Relaxed surfaces of Sr3SnO (P63/mmc)

Miller indices refer to the conventional cell with roughly a = 7.3 Å, c = 6.1 Å. A slab's termination, or an adsorbate's site, needn't be the most stable one. Unless it was free, the lattice is the bulk crystal's, which may come from another functional.

A (10-11) slab (6 O, 6 Sn and 18 Sr atoms), relaxed in r2SCAN with the first 12 atoms held:
30
Lattice="7.2861 0 0 3.643 8.7629 0 0 0 28.5354" pbc="T T F"
Sr 5.527 4.543 12.078
Sr 9.045 4.543 12.078
O 7.286 6.329 12.468
Sr 5.527 8.115 12.859
Sr 9.045 8.115 12.859
Sr 3.643 2.193 14.343
Sn 7.286 2.245 14.293
O 7.286 8.439 14.658
Sn 3.643 5.869 15.023
Sr 7.286 5.922 14.972
Sr 1.884 -0.001 16.457
Sr 5.402 -0.001 16.457
Sr 3.637 8.664 7.42
O 7.281 2.042 8.167
Sr 1.741 3.638 8.537
Sr 5.537 3.639 8.537
Sr 7.284 6.874 9.925
Sn 3.641 6.623 9.991
O 7.282 4.225 10.169
Sr 7.281 1.594 10.607
Sn 3.637 1.697 10.713
O 3.632 1.806 16.92
Sr 1.867 3.604 17.133
Sr 5.266 3.658 17.576
Sn 7.251 6.48 18.474
Sn 7.256 1.27 19.117
Sr 3.625 6.485 19.098
O 3.187 4.008 19.179
Sr 3.571 1.276 19.41
Sr 8.4 4.065 20.444

A (10-10) slab (4 O, 4 Sn and 12 Sr atoms), relaxed in r2SCAN:
20
Lattice="6.0806 0 0 0 7.2861 0 0 0 25.9166" pbc="T T F"
Sr 1.52 3.643 7.787
Sn 1.52 0 8.002
Sr 4.56 1.742 8.838
Sr 4.56 5.544 8.838
O 3.061 3.643 9.707
O 6.06 3.643 9.707
Sr 1.52 1.886 10.835
Sr 1.52 5.4 10.835
Sr 4.56 3.643 11.789
Sn 4.56 0 11.95
Sn 1.52 3.643 13.967
Sr 1.52 0 14.127
Sr 4.56 1.757 15.081
Sr 4.56 5.529 15.081
O 0.021 0 16.209
O 3.02 0 16.209
Sr 1.52 1.901 17.079
Sr 1.52 5.385 17.079
Sn 4.56 3.643 17.914
Sr 4.56 0 18.129

A (10-11) slab (6 O, 6 Sn and 18 Sr atoms), relaxed in r2SCAN with the first 10 atoms held:
30
Lattice="7.2861 0 0 3.643 8.7629 0 0 0 27.1011" pbc="T T F"
Sr 3.643 2.193 12.129
Sn 7.286 2.245 12.078
O 7.286 8.439 12.443
Sn 3.643 5.869 12.808
Sr 7.286 5.922 12.758
Sr 1.884 -0.001 14.243
Sr 5.402 -0.001 14.243
O 3.643 1.785 14.633
Sr 1.884 3.571 15.023
Sr 5.402 3.571 15.023
Sr 7.286 6.543 7.595
Sr 7.286 1.854 7.678
Sn 3.643 6.916 7.964
O 7.286 4.148 8.117
Sn 3.643 1.608 8.653
Sr 5.547 4.458 9.697
Sr 9.026 4.458 9.697
O 7.286 6.3 10.23
Sr 5.538 8.107 10.579
Sr 9.034 8.107 10.579
Sr 3.643 6.407 16.488
Sn 7.286 6.449 16.653
O 3.643 3.884 16.948
Sr 3.643 1.356 17.061
Sn 7.286 1.335 17.216
Sr 1.924 4.218 18.713
Sr 5.362 4.218 18.713
O 3.643 6.176 18.99
Sr 5.365 7.844 19.366
Sr 9.207 7.844 19.366

A (20-21) slab (16 O, 16 Sn and 48 Sr atoms), relaxed in r2SCAN with the first 38 atoms held:
80
Lattice="14.1768 0 0 -3.7446 14.0828 0 0 0 26.6018" pbc="T T F"
Sr 3.008 0.8 11.603
Sr 1.136 7.841 11.603
Sr 10.032 0.848 11.699
Sr 9.128 4.247 11.699
Sn 2.04 4.312 11.667
Sr 8.16 7.889 11.699
Sr 7.256 11.288 11.699
Sn 0.167 11.353 11.667
O 7.824 2.08 11.901
O 5.952 9.122 11.901
Sr 5.616 3.313 12.102
Sn 11.736 6.89 12.134
Sr 4.648 6.955 12.102
Sr 3.744 10.355 12.102
Sn 9.864 13.932 12.134
Sr 2.775 13.997 12.102
Sr 12.64 3.361 12.198
Sr 10.768 10.402 12.198
O 10.432 2.774 13.301
O 8.56 9.815 13.301
Sr 8.224 2.187 14.403
Sr 6.352 9.228 14.403
Sr 1.071 2.235 14.5
Sr 0.167 5.634 14.5
Sn 7.256 5.699 14.468
Sr -0.801 9.276 14.5
Sr -1.705 12.675 14.5
Sn 5.384 12.74 14.468
O 13.04 3.467 14.701
O 11.168 10.509 14.701
Sn 4.648 1.236 14.934
Sr 11.736 1.301 14.902
Sr 10.832 4.7 14.902
Sn 2.775 8.277 14.934
Sr 9.864 8.342 14.902
Sr 8.96 11.742 14.902
Sr 3.679 4.748 14.999
Sr 1.807 11.789 14.999
Sr 7.563 13.743 8.001
O 9.772 13.995 8.033
Sr 9.2 6.167 8.161
Sr 3.771 2.816 9.012
Sn 10.976 3.164 9.045
Sr 2.859 6.485 8.994
Sr 2.002 9.9 8.996
Sr 0.885 13.516 9.008
Sr 0.116 1.737 9.1
Sn 9.3 9.632 9.07
Sr -2.965 12.62 9.054
O 2.531 0.693 9.189
O 0.57 7.688 9.216
Sr 7.595 2.026 9.324
Sr 5.79 9.07 9.297
Sn 6.198 5.421 9.435
Sr -0.759 5.56 9.412
Sr -1.58 8.927 9.433
Sn 4.422 12.479 9.419
O 5.189 1.379 10.418
O 3.3 8.418 10.406
O 1.516 4.172 16.196
O -0.374 11.21 16.184
Sn 0.394 0.111 17.183
Sr 6.395 3.662 17.168
Sr 5.574 7.029 17.19
Sn -1.382 7.168 17.167
Sr 13.203 3.519 17.305
Sr -2.779 10.563 17.278
O 4.245 4.901 17.386
O 2.284 11.896 17.413
Sn 9.692 2.957 17.532
Sr 4.699 10.852 17.502
Sr 4.035 14.052 17.548
Sr 2.813 2.689 17.606
Sr 1.956 6.105 17.608
Sn 8.016 9.425 17.557
Sr 1.044 9.773 17.59
Sr 0.186 13.156 17.593
Sr 9.792 6.422 18.441
O 5.475 12.677 18.569
Sr 7.685 12.93 18.601

A (11-21) slab (16 O, 16 Sn and 48 Sr atoms), relaxed in r2SCAN with the first 22 atoms held:
80
Lattice="9.49 0 0 -2.1982 18.8524 0 0 0 27.9004" pbc="T T F"
O 6.693 2.49 12.388
O 5.594 11.916 12.388
Sr 4.369 3.199 13.115
Sr 3.27 12.626 13.115
Sr 6.317 0.106 13.169
Sn 0.974 4.765 13.169
Sr 8.516 7.955 13.223
Sr 5.218 9.532 13.169
Sn -0.125 14.191 13.169
Sr 7.417 17.382 13.223
O 8.641 0.756 13.95
O 7.542 10.182 13.95
Sr 1.475 1.406 14.731
Sr 7.667 2.982 14.678
Sn 5.719 6.173 14.731
Sr 0.376 10.832 14.731
Sr 6.568 12.408 14.678
Sn 4.62 15.599 14.731
Sr 2.324 7.738 14.785
Sr 1.225 17.164 14.785
O 0 8.448 15.513
O -1.099 17.874 15.513
Sr 9.397 0.45 7.844
Sr 7.979 10.079 7.916
O -0.504 17.928 7.897
Sr 1.668 17.943 8.521
Sr 5.561 5.334 8.614
Sr 4.113 14.943 8.643
Sr 3.308 8.355 8.708
Sn 7.227 13.056 8.713
Sn 8.52 3.645 8.773
O 1.665 15.593 9.221
O 2.745 6.191 9.324
Sr -0.982 16.128 9.252
Sr 0.324 6.655 9.72
Sr 2.377 3.748 9.871
Sr 1.154 13.245 9.901
Sr 5.874 1.943 10.159
Sn 6.456 8.171 10.158
Sr 4.67 11.503 10.163
Sn 5.324 17.637 10.201
O 4.768 4.242 10.687
O 3.576 13.691 10.713
Sn 1.815 9.681 11.478
Sr 2.458 15.957 11.508
Sr 9.146 1.736 11.636
Sr 3.706 6.405 11.578
Sn 2.992 0.33 11.732
Sr 7.111 4.844 11.716
Sr 7.985 11.23 11.656
Sr 5.951 14.364 11.679
Sr -0.417 6.093 16.185
Sn 3.701 10.608 16.168
Sr -1.456 15.426 16.222
Sr 6 18.56 16.244
Sr 2.987 4.532 16.322
Sr 7.037 9.202 16.265
Sn 4.878 1.257 16.422
Sr 2.037 13.833 16.393
O 1.925 6.695 17.214
O 0.919 16.099 17.188
Sn 0.237 2.766 17.742
Sr 0.819 8.995 17.742
Sn -0.829 12.153 17.699
Sr -0.176 18.287 17.737
Sr 4.316 7.189 18.029
Sr 3.341 16.545 17.999
Sr 6.37 4.283 18.18
O 3.948 4.747 18.576
Sr 5.476 13.662 18.648
O 2.83 14.197 18.679
Sn 7.664 7.292 19.127
Sr 3.385 2.583 19.193
Sn 6.758 16.734 19.188
Sr 1.132 5.604 19.286
Sr 0.382 14.847 19.257
Sr 2.827 11.847 19.379
Sr 8.204 0.859 19.984
O 4.999 11.862 20.004
Sr 6.786 10.488 20.056
